Relaxed structures from a DFT study of these cases:
- an O vacancy with added F near the interface of amorphous HfO2 on amorphous InGaZn4O7
- an O vacancy near the interface of amorphous HfO2 on amorphous InGaZn4O7

They can include metastable forms and reference structures, such as a clean host or a free molecule. Learned potentials proposed many of the starting structures, and made any amorphous part.

A periodic cell (FGa11Hf40In11O157Zn44, charge +1), relaxed in r2SCAN:
264
Lattice="11 0 0 0 11 0 0 0 26.5684" pbc="T T T"
O 4.4 8.592 0.123
O 10.953 7.095 0.554
O 2.953 6.452 0.658
In 1.485 2.497 0.848
O 6.772 8.951 0.917
O 9.717 9.473 0.897
Zn 0.14 10.779 1.047
Zn 7.336 7.091 1.113
O 6.171 5.532 1.317
Zn 5.89 1.782 1.441
Zn 2.864 8.352 1.431
O 1.876 9.961 1.389
O 1.278 4.459 1.469
O 5.175 10.961 1.521
In 7.984 10.498 1.582
O 10.854 1.559 2.024
Zn 4.419 5.988 1.973
Zn 3.324 0.04 2.137
Zn 10.16 7.902 2.186
O 7.79 1.431 2.297
O 2.619 1.836 2.485
Zn 5.536 9.125 2.5
O 5.379 3.233 2.587
O 8.889 4.109 2.679
Zn 6.914 4.347 2.7
Ga 9.291 2.345 2.769
O 8.414 7.236 2.788
O 4.23 7.788 2.863
Zn 1.452 5.154 3.221
O 3.433 5.408 3.615
O 7.037 9.942 3.584
Zn 0.973 1.821 3.72
In 3.719 3.198 3.75
O 0.099 6.488 3.657
O 10.249 9.153 3.921
O 3.968 10.56 4.003
In 9.033 5.688 4.126
Zn 5.768 0.214 4.381
O 1.701 3.508 4.449
Zn 8.193 8.658 4.438
O 9.941 1.86 4.513
O 7.078 4.861 4.629
Ga 3.616 7.043 4.584
O 2.176 8.333 4.57
Zn 10.12 10.922 4.71
Ga 0.39 7.932 4.779
O 5.013 2.039 5.037
O 1.251 0.28 5.101
Ga 2.72 10.014 5.168
Zn 6.348 3.344 5.474
O 8.261 7.179 5.676
O 5.033 7.366 5.712
Zn 1.031 4.662 5.932
O 10.034 4.938 5.87
Zn 9.541 3.047 6.1
Zn 6.511 6.125 6.092
O 8.885 10.39 6.109
O 2.348 6.07 6.291
O 5.989 10.828 6.39
O 0.074 7.919 6.587
Ga 1.16 1.325 6.655
O 7.748 2.406 6.74
Zn 5.349 8.968 6.739
Zn 4.652 1.287 6.771
Ga 7.671 0.491 6.933
O 0.43 2.965 6.948
O 5.332 4.486 6.881
O 3.27 9.473 6.886
In 9.453 6.544 7.327
O 2.833 1.116 7.413
Zn 10.168 9.547 7.358
Zn 3.692 5.281 7.479
Zn 1.974 7.635 7.56
O 0.107 0.259 7.741
O 7.615 5.503 7.973
O 6.33 8.323 8.348
In 6.565 3.631 8.416
O 5.214 1.998 8.514
Ga 2.646 10.434 8.466
Zn 0.626 3.852 8.738
O 10.656 5.531 8.75
O 7.7 0.253 8.75
O 9.38 8.37 8.75
O 2.586 4.132 8.892
O 3.486 6.872 8.865
O 1.47 9.043 8.88
Zn 3.299 2.344 9.205
Zn 4.616 8.341 9.442
Ga 0.229 0.897 9.474
Zn 5.762 0.502 9.582
In 6.714 6.432 9.598
O 4.198 10.241 9.577
O 2.036 0.746 9.843
In 7.688 9.318 9.795
O 10.715 2.572 9.897
O 5.329 4.872 10.033
In 10.901 8.898 10.295
Zn 8.256 1.351 10.432
O 7.347 3.103 10.414
O 10.095 10.847 10.418
In 3.277 5.471 10.456
Ga 10.255 5.862 10.483
O 8.401 6.083 10.891
O 6.049 7.971 10.857
O 4.004 2.14 11.06
O 0.501 7.077 11.098
O 6.903 10.967 11.095
Zn 5.551 3.341 11.376
In 3.33 0.009 11.501
O 8.905 8.828 11.508
Zn 8.389 4.231 11.66
O 10.391 4.522 11.77
Zn 10.768 2.599 11.866
O 1.589 9.802 11.934
O 2.24 4.603 12.112
O 3.7 6.879 12.108
Zn 2.065 7.949 12.106
Zn 9.311 10.604 12.242
O 9.058 1.6 12.307
Zn 2.709 2.672 12.471
Zn 8.261 7.331 12.537
Ga 5.154 7.962 12.544
O 4.673 9.737 12.54
Zn 6.287 10.83 12.923
Zn 0.533 5.533 13.063
O 0.966 1.778 13.18
O 5.11 4.056 13.16
O 3.741 0.966 13.443
O 6.494 7.054 13.473
O 8.16 4.109 13.596
Zn 3.469 5.176 13.602
Zn 0.962 10.788 13.576
O 6.489 1.664 13.71
O 1.351 7.263 13.764
Ga 8.234 2.269 13.885
O 9.548 6.62 13.852
O 10.117 9.999 13.9
Zn 6.446 5.079 14.047
Zn 10.626 8.147 14.346
O 7.08 9.645 14.292
O 2.945 3.219 14.433
Zn 4.013 10.35 14.616
Hf 4.8 2.295 14.695
O 10.981 4.323 14.672
O 4.446 8.371 14.768
O 2.042 10.043 15.046
Hf 1.117 2.766 15.102
O 9.311 1.485 15.159
Hf 9.272 5.24 15.345
O 3.118 5.921 15.393
Hf 2.526 7.849 15.381
Hf 8.599 10.393 15.367
Hf 6.521 7.88 15.536
O 7.302 5.912 15.647
O 5.182 3.872 15.989
O 4.582 0.781 16.066
O 0.6 7.96 16.134
O 8.523 8.365 16.061
O 8.241 3.691 16.222
O 7.265 0.746 16.329
O 0.737 1.341 16.415
O 10.373 10.037 16.546
O 1.956 3.591 16.819
O 5.358 6.616 16.972
O 5.933 9.186 16.99
Hf 3.51 4.861 17.105
Hf 1.481 10.452 17.098
Hf 8.742 1.994 17.246
O 9.823 5.983 17.154
O 2.897 8.869 17.201
O 9.274 10.636 17.314
Hf 6.662 4.705 17.387
Hf 10.175 7.951 17.522
Hf 5.796 0.192 17.617
O 10.277 3.426 18.082
Hf 4.511 8.001 18.17
O 2.264 0.766 18.322
Hf 1.115 2.413 18.4
O 7.352 2.969 18.367
O 3.036 6.358 18.372
O 4.947 4.314 18.486
F 10.377 1.102 18.639
O 0.348 9.488 18.632
O 7.609 0.467 18.844
O 7.678 5.845 18.774
O 8.775 8.559 18.933
O 4.757 9.932 18.945
O 5.158 1.549 19.202
O 2.373 3.873 19.243
Hf 9.542 5.029 19.206
O 0.335 6.949 19.268
Hf 9.288 10.505 19.628
O 5.6 7.432 19.819
Hf 4.228 3.269 20.086
Hf 1.845 5.708 20.131
Hf 7.648 7.6 20.281
Hf 7.235 2.028 20.358
O 8.683 3.643 20.438
Hf 1.063 8.793 20.402
O 0.743 2.048 20.491
Hf 4.373 10.991 20.55
O 2.417 10.308 20.624
O 10.993 4.707 20.669
O 9.005 1.133 20.831
O 2.699 7.585 20.756
O 8.997 6.357 20.945
O 5.923 3.47 21.103
O 10.86 10.343 21.051
O 3.404 1.698 21.198
O 3.593 5.034 21.212
O 8.333 9.509 21.221
O 6.213 0.486 21.365
Hf 10.126 2.707 21.521
Hf 4.694 7.365 21.684
Hf 1.625 0.762 21.837
O 4.723 9.449 21.877
O 10.965 7.956 22.041
O 6.726 7.975 22.15
O 1.398 5.886 22.334
Hf 10.207 5.888 22.507
O 5.772 5.885 22.64
O 7.767 2.482 22.666
Hf 6.605 10.024 22.699
O 10.862 1.162 22.916
O 1.742 3.193 22.931
Hf 9.953 9.844 22.891
Hf 6.545 4.061 23.009
O 1.529 9.713 23.034
Hf 2.949 4.634 23.15
O 10.309 3.921 23.156
O 3.6 7.284 23.386
Hf 1.572 7.684 23.437
O 8.29 5.463 23.473
O 8.312 10.858 23.525
O 4.63 3.467 23.634
O 2.386 0.949 23.794
O 8.877 8.233 23.758
Hf 7.118 7.073 24.097
O 5.736 0.568 24.203
Hf 0.542 2.449 24.493
O 10.979 6.722 24.471
O 6.084 8.879 24.495
Hf 7.761 1.475 24.629
O 10.745 9.712 24.806
Hf 4.073 1.858 24.854
Zn 9.145 4.112 24.894
O 2.468 5.649 24.853
O 7.196 3.548 24.991
Hf 1.842 10.408 25.04
O 9.553 2.074 25.076
O 5.614 6.087 25.248
O 2.143 8.383 25.272
Hf 3.92 7.126 25.48
O 2.405 2.901 25.573
O 10.988 4.101 25.709
Hf 9.859 8.086 25.657
O 3.68 0.01 25.771
O 8.186 7.016 25.914
O 0.821 0.887 26.055
Hf 5.572 10.16 26.059
O 7.3 0.351 26.293
Zn 5.92 4.375 26.279
O 5.115 2.578 26.381
Hf 1.097 5.629 26.401

A periodic cell (FGa11Hf40In11O157Zn44, charge -1), relaxed in r2SCAN:
264
Lattice="11 0 0 0 11 0 0 0 26.5684" pbc="T T T"
O 4.368 8.65 0.181
O 10.956 7.14 0.556
O 2.947 6.508 0.683
In 1.456 2.531 0.837
O 6.77 8.976 0.918
O 9.716 9.515 0.862
Zn 0.162 10.799 1.043
Zn 7.344 7.117 1.104
O 6.18 5.558 1.324
Zn 5.923 1.796 1.403
O 1.296 4.495 1.474
Zn 2.843 8.38 1.486
O 5.159 10.991 1.545
O 1.84 9.972 1.552
In 7.986 10.516 1.589
O 10.855 1.586 2.023
Zn 4.431 6.031 1.973
Zn 3.319 0.073 2.166
Zn 10.166 7.944 2.175
O 7.803 1.44 2.336
O 2.619 1.875 2.469
Zn 5.533 9.144 2.5
O 5.399 3.233 2.567
O 8.897 4.127 2.678
Zn 6.918 4.365 2.698
Ga 9.301 2.364 2.786
O 8.428 7.262 2.779
O 4.243 7.805 2.898
Zn 1.477 5.178 3.224
O 3.461 5.418 3.613
O 7.045 9.955 3.583
Zn 0.989 1.842 3.714
In 3.741 3.214 3.734
O 0.116 6.507 3.652
O 10.258 9.176 3.907
O 3.983 10.596 4.022
In 9.043 5.715 4.118
Zn 5.788 0.239 4.377
O 1.722 3.527 4.444
O 9.964 1.877 4.522
Zn 8.209 8.695 4.46
O 7.089 4.88 4.626
Ga 3.624 7.041 4.617
O 2.192 8.352 4.576
Zn 10.147 10.938 4.73
Ga 0.404 7.957 4.763
O 5.033 2.063 5.033
O 1.265 0.296 5.09
Ga 2.736 10.031 5.175
Zn 6.378 3.356 5.481
O 8.274 7.197 5.668
O 5.053 7.373 5.729
Zn 1.045 4.689 5.921
O 10.045 4.958 5.857
Zn 9.563 3.066 6.113
Zn 6.53 6.135 6.11
O 8.897 10.378 6.106
O 2.385 6.093 6.257
O 6.008 10.842 6.383
Ga 1.18 1.351 6.644
O 0.091 7.934 6.568
O 7.771 2.411 6.733
Zn 4.674 1.305 6.769
Zn 5.366 8.979 6.763
Ga 7.692 0.492 6.937
O 0.461 2.998 6.925
O 5.346 4.487 6.876
O 3.298 9.482 6.885
In 9.464 6.575 7.324
O 2.851 1.117 7.386
Zn 10.209 9.56 7.386
Zn 3.709 5.292 7.473
Zn 2 7.666 7.541
O 0.086 0.307 7.701
O 7.62 5.526 7.967
In 6.566 3.649 8.43
O 6.352 8.343 8.361
O 5.221 2.002 8.517
Ga 2.669 10.456 8.468
O 7.706 0.256 8.748
Zn 0.645 3.872 8.732
O 10.693 5.563 8.709
O 3.502 6.903 8.829
O 9.411 8.371 8.754
O 1.448 9.092 8.818
O 2.611 4.14 8.863
Zn 3.314 2.355 9.235
Ga 0.235 0.911 9.449
Zn 4.646 8.35 9.483
Zn 5.755 0.513 9.611
In 6.743 6.45 9.622
O 4.196 10.243 9.592
O 2.045 0.774 9.821
O 10.676 2.583 9.813
In 7.724 9.322 9.823
O 5.346 4.88 10.017
In 10.971 8.925 10.334
Zn 8.25 1.342 10.418
O 7.357 3.115 10.4
In 3.297 5.517 10.428
Ga 10.279 5.916 10.442
O 10.108 10.844 10.375
O 8.436 6.117 10.883
O 6.062 7.976 10.875
O 4.043 2.101 11.077
O 0.563 7.082 11.064
O 6.899 10.953 11.091
Zn 5.567 3.343 11.383
O 8.953 8.828 11.513
In 3.341 10.987 11.543
Zn 8.424 4.259 11.636
O 10.419 4.542 11.671
Zn 10.748 2.621 11.79
O 1.594 9.797 11.899
O 2.301 4.594 12.024
O 3.724 6.894 12.068
O 9.055 1.565 12.244
Zn 2.099 7.976 12.181
Zn 9.43 10.606 12.252
Zn 2.665 2.652 12.421
Zn 8.346 7.351 12.606
Ga 5.18 7.92 12.612
O 4.725 9.712 12.565
O 0.962 1.828 13.012
Zn 0.626 5.448 12.986
Zn 6.376 10.748 12.956
O 5.177 4.016 13.174
O 6.564 6.985 13.443
O 3.692 0.875 13.498
O 8.209 4.051 13.547
Zn 3.496 5.078 13.582
O 6.477 1.594 13.735
Zn 1.042 10.861 13.704
Ga 8.22 2.214 13.822
O 1.411 7.122 13.754
O 10.231 9.886 13.845
Zn 6.543 5.039 14.027
O 9.523 6.61 13.985
O 2.939 3.204 14.344
O 7.213 9.54 14.273
Zn 10.754 8.047 14.385
O 0.027 4.361 14.5
Zn 4.056 10.217 14.597
Hf 4.755 2.249 14.673
O 4.542 8.211 14.725
O 2.151 9.63 14.865
O 9.283 1.363 15.044
Hf 1.067 2.713 15.11
Hf 9.384 5.138 15.435
O 3.176 5.753 15.384
Hf 2.559 7.676 15.424
Hf 8.804 10.247 15.363
O 1.094 0.791 15.536
Hf 6.566 7.823 15.529
O 7.351 5.883 15.649
O 4.801 0.711 16.036
O 5.208 3.797 16.024
O 8.132 3.658 16.135
O 0.645 7.654 16.213
O 8.496 8.292 16.182
O 7.613 0.435 16.545
O 10.376 9.856 16.524
O 10.711 2.924 16.708
O 2.196 3.252 16.786
Hf 1.372 10.299 16.885
O 5.368 6.563 16.977
O 5.924 9.109 16.999
Hf 8.88 2.026 17.126
Hf 3.518 4.73 17.107
O 2.904 8.81 17.18
Hf 6.654 4.748 17.337
O 9.74 5.848 17.343
Hf 5.899 0.097 17.636
Hf 10.171 7.958 17.554
O 2.043 0.731 18.067
Hf 4.493 7.968 18.153
O 10.24 0.991 18.267
Hf 1.005 2.348 18.326
O 3.033 6.307 18.325
O 7.714 3.282 18.538
O 4.977 4.283 18.49
O 0.329 9.497 18.653
O 7.488 6.052 18.821
O 8.765 8.782 18.911
O 4.754 9.941 18.918
O 7.567 0.502 18.981
F 10.22 3.378 19.041
O 5.164 1.572 19.174
O 2.295 3.898 19.199
O 0.424 7.075 19.337
Hf 9.092 5.055 19.451
Hf 9.41 10.693 19.574
O 5.579 7.558 19.849
Hf 4.174 3.285 20.064
Hf 1.825 5.763 20.082
Hf 7.607 7.837 20.264
O 0.805 2.018 20.445
Hf 7.225 2.056 20.434
Hf 1.077 8.828 20.381
Hf 4.382 0.016 20.513
O 2.425 10.366 20.525
O 2.749 7.625 20.693
O 9.086 1.331 20.802
O 10.876 4.879 20.771
O 8.927 6.54 20.928
O 8.466 3.853 20.967
O 5.853 3.489 21.093
O 10.875 10.398 21.081
O 3.409 1.704 21.196
O 3.578 5.066 21.171
O 8.337 9.628 21.293
O 6.191 0.503 21.373
Hf 10.262 2.839 21.478
Hf 4.671 7.44 21.688
Hf 1.641 0.751 21.815
O 4.68 9.513 21.906
O 10.947 8.024 22.077
O 6.698 8.06 22.171
O 1.417 5.983 22.344
Hf 10.198 5.96 22.492
O 5.734 5.938 22.664
O 7.508 2.316 22.757
Hf 9.849 9.858 22.842
Hf 6.548 10.102 22.76
O 10.891 1.295 22.868
O 1.772 3.324 22.939
Hf 6.628 4.109 22.923
O 1.677 9.758 22.994
Hf 3.011 4.747 23.133
O 10.326 3.973 23.204
O 8.281 5.523 23.428
O 3.571 7.316 23.393
Hf 1.546 7.753 23.458
O 4.665 3.534 23.641
O 8.277 10.856 23.639
O 2.367 1.043 23.782
O 8.857 8.236 23.757
Hf 7.086 7.103 24.087
O 5.693 0.552 24.242
Hf 0.56 2.519 24.46
O 10.981 6.74 24.499
O 6.021 8.886 24.537
Hf 7.731 1.538 24.671
O 10.785 9.691 24.715
Hf 4.071 1.934 24.832
Zn 9.171 4.158 24.915
O 2.494 5.689 24.889
O 9.553 2.103 25.05
O 7.245 3.653 24.978
Hf 1.849 10.468 24.99
O 5.598 6.156 25.284
O 2.147 8.45 25.292
Hf 3.912 7.2 25.495
O 2.415 2.933 25.594
Hf 9.858 8.114 25.64
O 3.646 0.069 25.786
O 10.997 4.121 25.755
O 8.19 7.034 25.906
O 0.812 0.901 26.045
Hf 5.533 10.206 26.081
Zn 5.933 4.432 26.245
O 5.167 2.615 26.342
O 7.237 0.425 26.357
Hf 1.106 5.67 26.406

A periodic cell (FGa11Hf40In11O157Zn44, charge -1), relaxed in r2SCAN:
264
Lattice="11 0 0 0 11 0 0 0 26.5684" pbc="T T T"
O 4.352 8.553 0.08
O 10.941 7.082 0.511
O 2.904 6.441 0.659
In 1.503 2.426 0.925
O 6.717 8.934 0.936
O 9.718 9.453 0.856
Zn 7.338 7.091 1.099
Zn 0.171 10.716 1.068
O 6.179 5.52 1.323
Zn 5.881 1.751 1.439
O 1.233 4.415 1.466
Zn 2.877 8.328 1.463
O 5.139 10.942 1.513
O 1.852 9.9 1.572
In 7.984 10.449 1.584
O 10.875 1.513 2.05
Zn 4.431 6.001 1.964
Zn 3.323 -0.001 2.202
Zn 10.167 7.886 2.159
O 7.817 1.392 2.299
O 2.653 1.807 2.545
O 5.429 3.198 2.611
Zn 5.536 9.117 2.555
O 8.914 4.08 2.691
Zn 6.941 4.341 2.709
Ga 9.307 2.313 2.79
O 8.433 7.216 2.762
O 4.24 7.766 2.876
Zn 1.477 5.142 3.198
O 3.459 5.387 3.594
O 0.136 6.495 3.625
O 7.065 9.929 3.589
Zn 0.992 1.818 3.762
In 3.767 3.195 3.775
O 10.274 9.153 3.895
O 4.035 10.533 4.033
In 9.06 5.693 4.121
Zn 5.824 0.227 4.399
O 1.736 3.515 4.44
O 9.986 1.849 4.53
Zn 8.246 8.705 4.504
O 7.11 4.86 4.633
Ga 3.625 6.996 4.634
O 2.218 8.332 4.576
Ga 0.428 7.941 4.749
Zn 10.186 10.908 4.741
O 1.297 0.262 5.109
O 5.062 2.041 5.056
Ga 2.774 9.999 5.194
Zn 6.414 3.337 5.504
O 8.311 7.177 5.664
O 5.091 7.357 5.688
Zn 1.085 4.691 5.92
O 10.085 4.948 5.852
Zn 9.606 3.057 6.125
Zn 6.56 6.122 6.118
O 8.932 10.335 6.106
O 2.444 6.079 6.249
O 6.054 10.817 6.38
O 0.137 7.917 6.559
Ga 1.221 1.342 6.654
O 7.816 2.388 6.725
Zn 4.729 1.273 6.795
Zn 5.398 8.95 6.753
Ga 7.739 0.469 6.935
O 0.522 3.003 6.927
O 5.373 4.479 6.888
O 3.346 9.448 6.896
In 9.504 6.575 7.33
O 2.895 1.085 7.369
Zn 10.292 9.559 7.404
Zn 3.749 5.3 7.524
Zn 2.033 7.662 7.564
O 0.073 0.356 7.701
O 7.665 5.511 7.957
O 6.384 8.309 8.332
In 6.59 3.648 8.449
O 5.269 1.986 8.524
Ga 2.732 10.454 8.477
O 7.735 0.246 8.745
Zn 0.709 3.881 8.734
O 10.759 5.569 8.702
O 9.453 8.374 8.741
O 1.443 9.143 8.783
O 2.668 4.142 8.918
O 3.511 6.888 8.854
Zn 3.384 2.363 9.261
Ga 0.298 0.946 9.449
Zn 4.683 8.327 9.485
In 6.805 6.44 9.62
O 4.257 10.238 9.594
Zn 5.82 0.529 9.671
O 2.108 0.801 9.81
O 10.739 2.615 9.838
In 7.755 9.314 9.794
O 5.413 4.874 10.03
Zn 8.364 1.359 10.388
O 7.431 3.107 10.386
Ga 10.383 5.931 10.444
In 0.004 8.977 10.354
O 10.14 10.907 10.369
In 3.366 5.49 10.506
O 6.14 7.994 10.844
O 8.526 6.114 10.856
O 0.637 7.128 11.031
O 4.167 2.085 11.071
O 7.025 10.966 11.12
In 3.406 0.015 11.548
Zn 5.682 3.315 11.462
O 9.018 8.852 11.469
Zn 8.532 4.245 11.589
O 10.529 4.575 11.703
Zn 10.872 2.648 11.818
O 1.664 9.825 11.866
O 3.788 6.981 11.99
O 2.394 4.58 12.162
Zn 2.146 7.993 12.156
Zn 9.352 10.67 12.213
O 9.132 1.668 12.271
Zn 2.909 2.642 12.532
Zn 8.467 7.362 12.548
O 4.808 9.755 12.533
Ga 5.239 7.968 12.589
O 1.124 1.84 12.999
Zn 6.427 10.805 12.983
Zn 0.578 5.493 13.118
O 5.226 4.144 13.155
O 6.698 7.168 13.413
O 3.816 0.917 13.512
O 8.23 4.129 13.495
O 6.447 1.703 13.585
Zn 3.579 5.053 13.702
O 1.449 7.176 13.745
O 10.28 9.991 13.722
Zn 1.074 10.874 13.664
Ga 8.189 2.291 13.796
Zn 6.584 5.196 13.907
O 9.681 6.631 13.906
Zn 10.839 8.136 14.421
O 7.265 9.776 14.436
O 3.088 3.141 14.533
Zn 4.025 10.182 14.537
O 10.945 4.206 14.595
O 4.603 8.237 14.7
Hf 4.942 2.107 14.942
O 2.147 9.682 14.858
Hf 1.222 2.738 15.044
O 8.994 1.366 15.144
Hf 9.315 5.203 15.382
O 3.24 5.797 15.432
Hf 9.049 10.227 15.402
Hf 2.529 7.685 15.463
Hf 6.622 7.965 15.525
O 0.853 0.905 15.591
O 7.324 5.974 15.557
O 4.202 0.565 16.144
O 8.055 3.75 16.092
O 5.062 3.852 16.103
O 8.594 8.302 16.13
O 10.848 9.414 16.1
O 0.822 7.129 16.303
O 6.534 1.529 16.366
O 1.749 3.545 16.834
Hf 1.501 10.501 16.925
O 5.481 6.715 16.978
O 5.932 9.273 17.006
Hf 8.438 1.936 17.126
Hf 3.398 4.72 17.154
O 9.676 5.925 17.228
O 2.881 8.894 17.196
O 8.979 10.895 17.246
Hf 6.564 4.822 17.252
Hf 10.359 7.905 17.466
Hf 5.607 0.217 17.598
O 10.064 3.263 17.675
O 1.802 1.055 18.13
Hf 4.532 8.049 18.125
O 3.08 6.391 18.338
O 7.488 3.276 18.474
O 4.952 4.402 18.519
O 0.263 9.69 18.506
Hf 0.82 2.713 18.631
O 7.393 0.618 18.806
F 10.229 1.215 18.784
O 7.552 5.934 18.791
O 8.851 8.535 18.919
Hf 9.23 4.721 18.989
O 4.622 9.981 18.978
O 5.042 1.614 19.213
O 2.492 3.914 19.15
O 0.533 7.274 19.226
Hf 9.192 10.545 19.406
O 0.156 4.674 19.612
O 5.566 7.495 19.803
Hf 1.8 5.828 19.957
Hf 4.225 3.354 20.078
Hf 7.691 7.513 20.186
Hf 7.172 2.057 20.311
Hf 1.02 8.955 20.297
O 2.352 10.503 20.521
Hf 4.321 0.056 20.584
O 8.722 3.561 20.569
O 0.526 2.204 20.697
O 8.799 0.998 20.874
O 9.058 6.266 20.901
O 2.595 7.699 20.924
O 10.753 10.415 20.955
O 3.343 1.801 21.221
O 5.919 3.483 21.161
O 3.554 5.14 21.181
O 8.253 9.492 21.185
O 6.146 0.536 21.396
Hf 4.665 7.329 21.63
Hf 1.569 0.878 21.816
Hf 9.807 2.493 21.831
O 4.678 9.444 21.865
O 10.91 8.052 21.97
O 6.692 7.915 22.115
O 1.177 5.837 22.185
O 5.742 5.854 22.649
Hf 6.607 9.966 22.573
Hf 10.007 6.088 22.665
O 7.775 2.462 22.754
Hf 9.891 9.835 22.75
O 1.547 9.764 22.902
O 10.824 1.037 23.036
O 1.65 3.192 23.029
Hf 6.444 4.038 23.067
O 10.216 4.051 23.062
Hf 2.827 4.681 23.074
Hf 1.589 7.727 23.204
O 3.549 7.096 23.335
O 8.156 5.41 23.567
O 8.935 7.996 23.608
O 8.241 10.755 23.573
O 4.507 3.501 23.652
O 2.377 0.978 23.776
Hf 7.023 7.074 24.083
O 5.677 0.656 24.275
O 0.059 6.763 24.453
O 6.085 8.918 24.45
Hf 0.528 2.418 24.582
Hf 7.692 1.401 24.669
O 10.712 9.661 24.687
Hf 4.029 1.865 24.879
Zn 9.072 4.063 24.858
O 2.444 5.537 24.877
Hf 1.793 10.395 24.911
O 9.504 2.071 25.048
O 7.106 3.468 25.042
O 2.178 8.396 25.086
O 5.566 6.088 25.262
Hf 3.825 7.077 25.45
Hf 9.878 8.066 25.598
O 2.325 2.854 25.662
O 10.907 4.103 25.681
O 3.607 10.977 25.756
O 8.152 7.097 25.883
O 0.789 0.808 26.057
Hf 5.503 10.137 26.059
O 7.251 0.323 26.336
Zn 5.864 4.361 26.306
O 5.001 2.597 26.45
Hf 1.062 5.575 26.391
